Relaxed structures: Fm-3m TiN(100) on P63/mmc MnTe(10-10)

6 cells of TiN(100) on 2 of MnTe(10-10), with [001] along [1-210]; the film is strained by +3.5% and −2.8% in the plane and +0.2% along its normal. The learned potential PET-MAD placed the film on the substrate, for up to three pairs of terminations. DFT then relaxed up to 6 Å on each side of the interface, with the rest of the substrate held and the rest of the film rigid, and the same atoms of each slab alone.

The strained slab of Fm-3m TiN(100) alone (36 N and 36 Ti atoms), relaxed in r2SCAN+rVV10:
72
Lattice="4.1127 0 0 0 13.1428 0 0 0 24" pbc="T T F"
N 1.017 0.549 6.659
N 3.074 2.74 6.659
N 1.017 4.93 6.659
N 3.074 7.12 6.659
N 1.017 9.311 6.659
N 3.074 11.502 6.659
Ti 3.074 0.549 6.829
Ti 1.017 2.739 6.829
Ti 3.074 4.93 6.829
Ti 1.017 7.12 6.829
Ti 3.074 9.31 6.829
Ti 1.017 11.501 6.829
Ti 1.017 0.549 8.842
N 3.074 0.549 8.812
N 1.017 2.74 8.812
Ti 3.074 2.74 8.842
Ti 1.017 4.93 8.842
N 3.074 4.93 8.812
N 1.017 7.121 8.812
Ti 3.074 7.121 8.842
Ti 1.017 9.311 8.842
N 3.074 9.311 8.812
N 1.017 11.502 8.812
Ti 3.074 11.502 8.842
Ti 3.074 0.549 10.902
Ti 1.017 2.74 10.902
Ti 3.074 4.93 10.902
Ti 1.017 7.12 10.902
Ti 3.074 9.311 10.902
Ti 1.017 11.501 10.902
N 1.018 0.549 10.964
N 3.074 2.74 10.964
N 1.018 4.93 10.964
N 3.074 7.121 10.964
N 1.018 9.311 10.964
N 3.074 11.502 10.964
N 3.074 0.55 13.041
N 1.018 2.74 13.041
N 3.074 4.931 13.041
N 1.018 7.121 13.041
N 3.074 9.312 13.041
N 1.018 11.502 13.041
Ti 1.017 0.55 13.07
Ti 3.073 2.741 13.07
Ti 1.017 4.931 13.07
Ti 3.073 7.122 13.07
Ti 1.017 9.312 13.07
Ti 3.073 11.503 13.07
N 1.017 0.549 15.172
Ti 3.072 0.549 15.151
Ti 1.016 2.74 15.151
N 3.073 2.739 15.172
N 1.017 4.93 15.172
Ti 3.072 4.93 15.151
Ti 1.016 7.121 15.151
N 3.073 7.12 15.172
N 1.017 9.311 15.172
Ti 3.072 9.311 15.151
Ti 1.016 11.502 15.151
N 3.073 11.501 15.172
Ti 1.018 0.547 17.15
Ti 3.074 2.738 17.15
Ti 1.018 4.928 17.15
Ti 3.074 7.119 17.15
Ti 1.018 9.309 17.15
Ti 3.074 11.5 17.15
N 3.075 0.552 17.334
N 1.018 2.743 17.334
N 3.075 4.933 17.334
N 1.018 7.123 17.334
N 3.075 9.314 17.334
N 1.018 11.504 17.334
